Relaxed structures from a DFT study of interstitial Ti at the 30° Shockley partial in Si (Fd-3m)

They can include metastable forms and reference structures, such as a clean host or a free molecule. Learned potentials proposed many of the starting structures, and made any amorphous part.

The defect in the perfect supercell (Si576Ti, charge -1, net moment 1 μB), relaxed in r2SCAN:
577
Lattice="20.0042 -18.8602 0 20.0042 18.8602 0 0 0 15.3993" pbc="T T T"
Si 20.006 -16.503 0.001
Si 22.228 -15.716 0.001
Si 15.559 -13.361 0.001
Si 22.228 -13.358 0
Si 17.782 -12.574 0
Si 24.451 -12.572 0.001
Si 11.114 -10.216 0.001
Si 17.781 -10.217 0
Si 24.442 -10.214 0.003
Si 13.336 -9.431 0.001
Si 20.002 -9.43 0
Si 26.661 -9.418 0.015
Si 13.336 -7.073 0
Si 20.003 -7.073 -0.001
Si 26.666 -7.062 0.003
Si 8.892 -6.286 0.001
Si 15.558 -6.288 0
Si 22.225 -6.286 -0.001
Si 28.887 -6.279 0.009
Si 8.892 -3.929 0.001
Si 15.559 -3.93 0
Si 22.225 -3.928 0
Si 28.883 -3.924 0.004
Si 35.569 -3.934 0.005
Si 4.447 -3.143 0.002
Si 11.115 -3.144 0.001
Si 17.781 -3.145 0
Si 24.447 -3.142 0
Si 31.103 -3.136 0.016
Si 4.447 -0.786 0.001
Si 11.115 -0.786 0
Si 17.782 -0.788 0
Si 24.447 -0.785 0
Si 31.113 -0.779 0.003
Si 37.787 -0.787 0.001
Si 0.001 0 0.001
Si 6.67 0.001 0.001
Si 13.338 -0.001 0
Si 20.004 0 0
Si 26.669 0.002 0
Si 33.339 -0.002 0.002
Si 6.671 2.358 0
Si 13.339 2.355 -0.001
Si 20.004 2.357 -0.001
Si 26.671 2.359 0
Si 33.34 2.357 0
Si 8.894 3.142 0
Si 15.563 3.137 0
Si 22.226 3.145 0
Si 28.893 3.145 0
Si 35.563 3.142 0.001
Si 8.898 5.5 0.003
Si 22.228 5.502 0
Si 28.894 5.502 0
Si 24.45 6.289 0.001
Si 31.117 6.286 0.001
Si 11.098 8.627 0.02
Si 24.452 8.646 0.002
Si 20.014 9.43 0.003
Si 26.674 9.431 0.002
Si 13.354 11.813 0.028
Si 20.01 11.787 0.003
Si 26.674 11.789 0.002
Si 22.23 12.573 0.003
Si 22.229 14.931 0.002
Si 17.785 15.715 0.003
Si 13.395 9.397 0.073
Si 18.893 -15.718 1.926
Si 18.893 -13.36 1.925
Si 25.564 -13.357 1.925
Si 14.447 -12.575 1.926
Si 21.116 -12.573 1.925
Si 14.447 -10.217 1.925
Si 21.111 -10.216 1.925
Si 27.781 -10.212 1.929
Si 10.003 -9.43 1.926
Si 16.669 -9.431 1.925
Si 23.332 -9.428 1.927
Si 29.999 -9.416 1.924
Si 10.004 -7.072 1.926
Si 16.669 -7.074 1.924
Si 23.333 -7.07 1.926
Si 29.998 -7.064 1.929
Si 12.226 -6.287 1.925
Si 18.891 -6.288 1.924
Si 25.553 -6.282 1.927
Si 32.216 -6.279 1.928
Si 5.559 -3.929 1.927
Si 12.226 -3.93 1.925
Si 18.892 -3.931 1.924
Si 25.555 -3.925 1.927
Si 32.225 -3.924 1.932
Si 7.781 -3.143 1.926
Si 14.448 -3.145 1.925
Si 21.113 -3.143 1.924
Si 27.776 -3.136 1.928
Si 34.45 -3.147 1.925
Si 1.113 -0.786 1.926
Si 7.781 -0.786 1.926
Si 14.448 -0.788 1.925
Si 21.114 -0.786 1.924
Si 27.779 -0.781 1.927
Si 34.451 -0.789 1.926
Si 3.336 0.001 1.926
Si 10.004 -0.001 1.926
Si 16.671 -0.003 1.926
Si 23.337 0.002 1.924
Si 30.002 0.005 1.928
Si 36.674 -0.002 1.926
Si 3.336 2.359 1.926
Si 10.004 2.356 1.925
Si 16.672 2.354 1.925
Si 23.337 2.359 1.924
Si 30.004 2.361 1.926
Si 36.674 2.356 1.926
Si 5.559 3.145 1.925
Si 12.227 3.14 1.925
Si 18.893 3.144 1.924
Si 25.56 3.146 1.925
Si 32.228 3.143 1.926
Si 12.223 5.496 1.924
Si 18.894 5.501 1.923
Si 25.561 5.503 1.925
Si 32.229 5.5 1.926
Si 7.782 6.291 1.924
Si 14.45 6.266 1.922
Si 21.117 6.288 1.925
Si 27.784 6.288 1.926
Si 21.122 8.646 1.928
Si 27.785 8.646 1.926
Si 16.691 9.435 1.924
Si 23.343 9.431 1.928
Si 16.678 11.791 1.928
Si 23.342 11.789 1.927
Si 18.901 12.573 1.929
Si 25.564 12.574 1.927
Si 18.897 14.93 1.927
Si 21.119 15.716 1.927
Si 14.478 8.623 1.978
Si 22.228 -13.359 3.85
Si 24.45 -12.571 3.849
Si 17.779 -10.217 3.85
Si 20 -9.431 3.85
Si 13.336 -7.074 3.85
Si 20 -7.073 3.85
Si 26.666 -7.069 3.85
Si 15.558 -6.289 3.85
Si 15.559 -3.932 3.849
Si 22.223 -3.929 3.85
Si 17.781 -3.146 3.85
Si 11.115 -0.787 3.85
Si 17.782 -0.789 3.849
Si 24.447 -0.783 3.85
Si 20.003 0 3.849
Si 6.67 2.359 3.85
Si 13.337 2.355 3.85
Si 20.005 2.358 3.849
Si 8.892 3.145 3.849
Si 22.227 3.145 3.849
Si 8.89 5.503 3.849
Si 22.228 5.502 3.85
Si 11.112 6.29 3.846
Si 17.784 6.286 3.849
Si 11.104 8.648 3.847
Si 13.331 11.797 3.848
Si 15.557 12.575 3.848
Si 20.005 -16.503 3.85
Si 22.228 -15.716 3.85
Si 15.559 -13.361 3.85
Si 17.781 -12.575 3.85
Si 11.115 -10.216 3.85
Si 24.444 -10.214 3.85
Si 13.337 -9.431 3.85
Si 26.665 -9.426 3.85
Si 8.894 -6.287 3.851
Si 22.221 -6.286 3.85
Si 28.888 -6.281 3.85
Si 8.893 -3.929 3.851
Si 28.889 -3.924 3.85
Si 35.562 -3.929 3.851
Si 4.448 -3.143 3.852
Si 11.116 -3.144 3.851
Si 24.445 -3.14 3.85
Si 31.111 -3.136 3.852
Si 4.448 -0.785 3.851
Si 31.113 -0.78 3.852
Si 37.786 -0.787 3.851
Si 0.001 -0.001 3.851
Si 6.67 0.001 3.85
Si 13.338 -0.002 3.851
Si 26.669 0.006 3.851
Si 33.338 -0.001 3.85
Si 26.67 2.362 3.851
Si 33.34 2.357 3.85
Si 15.56 3.138 3.85
Si 28.892 3.147 3.851
Si 35.562 3.142 3.851
Si 15.562 5.496 3.852
Si 28.894 5.503 3.851
Si 24.45 6.289 3.85
Si 31.118 6.287 3.851
Si 17.788 8.644 3.854
Si 24.454 8.646 3.852
Si 13.322 9.442 3.862
Si 20.01 9.432 3.852
Si 26.676 9.431 3.852
Si 20.01 11.789 3.853
Si 26.676 11.789 3.851
Si 22.232 12.574 3.853
Si 22.23 14.931 3.852
Si 17.782 15.715 3.851
Si 18.893 -15.718 5.775
Si 18.893 -13.36 5.775
Si 25.561 -13.358 5.774
Si 14.447 -12.575 5.775
Si 21.116 -12.573 5.775
Si 14.447 -10.217 5.775
Si 21.111 -10.216 5.774
Si 27.776 -10.212 5.773
Si 10.005 -9.43 5.776
Si 16.669 -9.432 5.775
Si 23.331 -9.429 5.773
Si 29.998 -9.426 5.773
Si 10.004 -7.073 5.776
Si 16.668 -7.075 5.774
Si 23.333 -7.071 5.773
Si 30 -7.068 5.773
Si 12.226 -6.288 5.775
Si 18.889 -6.289 5.774
Si 25.554 -6.284 5.773
Si 32.222 -6.28 5.774
Si 5.56 -3.929 5.776
Si 12.227 -3.931 5.775
Si 18.891 -3.932 5.774
Si 25.556 -3.926 5.773
Si 32.223 -3.924 5.775
Si 7.782 -3.143 5.776
Si 14.449 -3.147 5.775
Si 21.112 -3.143 5.774
Si 27.778 -3.138 5.774
Si 34.448 -3.143 5.775
Si 1.113 -0.787 5.776
Si 7.782 -0.785 5.775
Si 14.45 -0.79 5.774
Si 21.114 -0.785 5.774
Si 27.779 -0.782 5.774
Si 34.45 -0.786 5.775
Si 3.335 0 5.776
Si 10.004 0 5.775
Si 16.672 -0.004 5.774
Si 23.336 0.003 5.774
Si 30.002 0.006 5.775
Si 36.674 -0.002 5.775
Si 3.336 2.358 5.775
Si 10.003 2.358 5.774
Si 16.673 2.353 5.773
Si 23.337 2.36 5.774
Si 30.003 2.362 5.776
Si 36.674 2.356 5.775
Si 5.558 3.145 5.775
Si 12.225 3.144 5.773
Si 18.894 3.143 5.774
Si 25.559 3.148 5.775
Si 32.228 3.143 5.775
Si 12.222 5.503 5.773
Si 18.894 5.501 5.774
Si 25.56 5.504 5.776
Si 32.229 5.5 5.775
Si 7.778 6.29 5.774
Si 14.445 6.287 5.773
Si 21.117 6.288 5.775
Si 27.783 6.289 5.776
Si 14.446 8.646 5.775
Si 21.121 8.645 5.776
Si 27.787 8.646 5.776
Si 16.67 9.433 5.775
Si 23.343 9.431 5.776
Si 16.668 11.79 5.775
Si 23.344 11.789 5.777
Si 18.893 12.574 5.776
Si 25.566 12.574 5.776
Si 18.894 14.931 5.776
Si 21.117 15.716 5.776
Si 20.005 -16.504 7.7
Si 22.228 -15.717 7.7
Si 15.559 -13.361 7.7
Si 22.227 -13.359 7.7
Si 17.781 -12.575 7.7
Si 24.449 -12.572 7.699
Si 11.115 -10.216 7.701
Si 17.779 -10.217 7.7
Si 24.443 -10.214 7.696
Si 13.337 -9.431 7.701
Si 20 -9.431 7.699
Si 26.662 -9.427 7.696
Si 13.337 -7.074 7.701
Si 20 -7.074 7.698
Si 26.665 -7.069 7.696
Si 8.893 -6.287 7.701
Si 15.559 -6.289 7.7
Si 22.22 -6.287 7.697
Si 28.886 -6.282 7.696
Si 8.893 -3.929 7.701
Si 15.559 -3.932 7.7
Si 22.223 -3.929 7.698
Si 28.889 -3.925 7.697
Si 35.562 -3.929 7.699
Si 4.448 -3.143 7.7
Si 11.116 -3.145 7.7
Si 17.781 -3.147 7.699
Si 24.444 -3.141 7.697
Si 31.111 -3.138 7.698
Si 4.447 -0.786 7.7
Si 11.116 -0.787 7.699
Si 17.783 -0.79 7.698
Si 24.447 -0.783 7.698
Si 31.113 -0.782 7.698
Si 37.786 -0.787 7.7
Si 0 -0.001 7.7
Si 6.67 0 7.7
Si 13.339 -0.003 7.697
Si 20.004 0 7.699
Si 26.669 0.005 7.698
Si 33.338 -0.001 7.7
Si 6.67 2.358 7.699
Si 13.338 2.354 7.696
Si 20.005 2.358 7.699
Si 26.669 2.361 7.699
Si 33.339 2.356 7.7
Si 8.893 3.144 7.699
Si 15.561 3.139 7.697
Si 22.227 3.145 7.7
Si 28.892 3.148 7.7
Si 35.562 3.142 7.7
Si 8.89 5.502 7.697
Si 15.562 5.496 7.694
Si 22.227 5.502 7.7
Si 28.894 5.504 7.701
Si 11.112 6.289 7.7
Si 17.783 6.287 7.7
Si 24.45 6.289 7.701
Si 31.118 6.287 7.7
Si 11.102 8.647 7.699
Si 17.788 8.645 7.696
Si 24.453 8.646 7.701
Si 13.32 9.44 7.688
Si 20.009 9.432 7.699
Si 26.675 9.432 7.7
Si 13.33 11.796 7.7
Si 20.008 11.789 7.699
Si 26.676 11.789 7.701
Si 15.556 12.574 7.702
Si 22.23 12.574 7.699
Si 22.23 14.931 7.7
Si 17.781 15.715 7.701
Si 18.893 -15.718 9.625
Si 18.893 -13.361 9.625
Si 25.564 -13.357 9.623
Si 14.447 -12.575 9.625
Si 21.115 -12.574 9.624
Si 14.447 -10.217 9.626
Si 21.111 -10.216 9.623
Si 27.777 -10.213 9.616
Si 10.003 -9.43 9.626
Si 16.669 -9.432 9.625
Si 23.332 -9.429 9.62
Si 29.994 -9.419 9.62
Si 10.004 -7.073 9.626
Si 16.67 -7.074 9.625
Si 23.331 -7.071 9.621
Si 29.996 -7.067 9.617
Si 12.226 -6.288 9.625
Si 18.892 -6.288 9.624
Si 25.551 -6.283 9.619
Si 32.213 -6.283 9.621
Si 5.558 -3.929 9.626
Si 12.226 -3.93 9.625
Si 18.892 -3.931 9.624
Si 25.554 -3.926 9.621
Si 32.224 -3.927 9.618
Si 7.781 -3.143 9.625
Si 14.448 -3.145 9.624
Si 21.113 -3.143 9.623
Si 27.776 -3.138 9.621
Si 34.449 -3.147 9.625
Si 1.113 -0.786 9.625
Si 7.782 -0.786 9.625
Si 14.449 -0.788 9.623
Si 21.115 -0.786 9.623
Si 27.779 -0.782 9.622
Si 34.45 -0.789 9.624
Si 3.336 0 9.625
Si 10.005 -0.001 9.624
Si 16.672 -0.003 9.622
Si 23.337 0.002 9.624
Si 30.001 0.005 9.622
Si 36.673 -0.002 9.625
Si 3.336 2.358 9.625
Si 10.005 2.355 9.623
Si 16.672 2.353 9.622
Si 23.337 2.359 9.624
Si 30.003 2.361 9.624
Si 36.674 2.355 9.625
Si 5.559 3.145 9.624
Si 12.228 3.139 9.621
Si 18.893 3.143 9.624
Si 25.559 3.146 9.625
Si 32.228 3.143 9.625
Si 12.224 5.495 9.62
Si 18.893 5.501 9.625
Si 25.561 5.503 9.625
Si 32.229 5.5 9.626
Si 7.782 6.29 9.623
Si 14.45 6.266 9.624
Si 21.116 6.288 9.625
Si 27.783 6.289 9.626
Si 14.478 8.623 9.571
Si 21.12 8.646 9.624
Si 27.785 8.646 9.626
Si 16.691 9.436 9.628
Si 23.341 9.432 9.624
Si 16.675 11.792 9.624
Si 23.341 11.789 9.625
Si 18.898 12.573 9.624
Si 25.563 12.574 9.625
Si 18.896 14.93 9.625
Si 21.118 15.716 9.625
Si 22.228 -15.717 11.55
Si 22.228 -13.359 11.549
Si 24.451 -12.572 11.547
Si 24.441 -10.214 11.545
Si 20.003 -9.43 11.549
Si 26.66 -9.42 11.532
Si 20.003 -7.073 11.549
Si 26.663 -7.064 11.543
Si 15.559 -6.288 11.55
Si 22.225 -6.286 11.548
Si 28.884 -6.283 11.536
Si 15.559 -3.931 11.549
Si 22.225 -3.929 11.548
Si 28.883 -3.927 11.544
Si 35.567 -3.934 11.546
Si 11.115 -3.144 11.55
Si 17.782 -3.145 11.548
Si 24.446 -3.142 11.548
Si 31.102 -3.137 11.533
Si 11.116 -0.786 11.549
Si 17.782 -0.788 11.548
Si 24.447 -0.785 11.548
Si 31.113 -0.779 11.546
Si 37.787 -0.788 11.55
Si 6.67 0 11.55
Si 13.339 -0.002 11.548
Si 20.004 0 11.548
Si 26.669 0.002 11.549
Si 33.339 -0.002 11.549
Si 6.671 2.358 11.549
Si 13.339 2.354 11.547
Si 20.004 2.357 11.549
Si 26.67 2.359 11.55
Si 8.894 3.142 11.547
Si 15.563 3.136 11.547
Si 22.226 3.145 11.549
Si 28.893 3.145 11.55
Si 8.898 5.499 11.544
Si 15.565 5.492 11.55
Si 22.227 5.502 11.55
Si 11.122 6.279 11.55
Si 24.45 6.289 11.55
Si 11.095 8.625 11.52
Si 13.387 9.39 11.476
Si 20.012 9.43 11.55
Si 13.351 11.811 11.523
Si 17.785 15.715 11.55
Si 20.005 -16.503 11.55
Si 15.559 -13.361 11.55
Si 17.782 -12.575 11.55
Si 11.114 -10.216 11.551
Si 17.781 -10.217 11.55
Si 13.336 -9.431 11.55
Si 13.336 -7.073 11.55
Si 8.892 -6.287 11.55
Si 8.892 -3.929 11.55
Si 4.447 -3.143 11.55
Si 4.447 -0.786 11.55
Si 0.001 -0.001 11.55
Si 33.339 2.356 11.55
Si 35.562 3.142 11.55
Si 28.894 5.502 11.55
Si 17.783 6.287 11.551
Si 31.117 6.287 11.55
Si 17.792 8.644 11.554
Si 24.451 8.646 11.55
Si 26.673 9.432 11.55
Si 20.008 11.787 11.55
Si 26.673 11.789 11.551
Si 15.57 12.568 11.555
Si 22.23 12.573 11.55
Si 22.229 14.931 11.551
Si 18.894 -15.717 13.475
Si 18.894 -13.36 13.475
Si 25.559 -13.363 13.473
Si 14.447 -12.575 13.475
Si 21.117 -12.573 13.474
Si 14.447 -10.217 13.475
Si 21.115 -10.215 13.474
Si 27.719 -10.237 13.473
Si 29.906 -9.454 13.468
Si 10.002 -9.43 13.475
Si 16.669 -9.431 13.475
Si 23.336 -9.427 13.474
Si 10.002 -7.072 13.475
Si 16.67 -7.073 13.474
Si 23.337 -7.07 13.473
Si 29.965 -7.045 13.472
Si 12.225 -6.287 13.475
Si 18.892 -6.287 13.474
Si 25.559 -6.283 13.473
Si 32.22 -6.186 13.477
Si 5.558 -3.929 13.476
Si 12.226 -3.93 13.475
Si 18.892 -3.93 13.474
Si 25.556 -3.926 13.473
Si 32.227 -3.862 13.473
Si 7.781 -3.143 13.475
Si 14.448 -3.145 13.474
Si 21.114 -3.143 13.473
Si 27.779 -3.143 13.473
Si 34.471 -3.142 13.476
Si 1.112 -0.787 13.475
Si 7.782 -0.785 13.475
Si 14.449 -0.787 13.474
Si 21.114 -0.786 13.473
Si 27.78 -0.786 13.474
Si 34.454 -0.783 13.475
Si 3.335 -0.001 13.475
Si 10.004 0 13.474
Si 16.672 -0.003 13.473
Si 23.337 0.001 13.474
Si 30.002 0.001 13.475
Si 36.677 0 13.475
Si 3.334 2.356 13.475
Si 10.005 2.357 13.473
Si 16.672 2.353 13.473
Si 23.337 2.359 13.474
Si 30.004 2.359 13.475
Si 36.675 2.358 13.475
Si 5.557 3.141 13.474
Si 12.229 3.14 13.472
Si 18.893 3.143 13.474
Si 25.559 3.145 13.475
Si 32.228 3.142 13.475
Si 12.23 5.494 13.471
Si 18.896 5.5 13.474
Si 25.561 5.503 13.475
Si 32.229 5.5 13.475
Si 7.784 6.267 13.473
Si 14.45 6.273 13.471
Si 21.117 6.288 13.475
Si 27.783 6.288 13.475
Si 14.492 8.616 13.474
Si 21.122 8.645 13.475
Si 27.784 8.646 13.475
Si 16.686 9.436 13.477
Si 23.342 9.431 13.476
Ti 12.226 10.217 13.475
Si 16.682 11.788 13.476
Si 23.341 11.789 13.476
Si 18.899 12.572 13.476
Si 25.563 12.574 13.476
Si 18.895 14.929 13.476
Si 21.117 15.716 13.476
Si 15.563 5.493 15.394
Si 11.123 6.281 15.392
Si 17.783 6.287 15.397
Si 17.794 8.644 15.397
Si 15.573 12.569 15.398
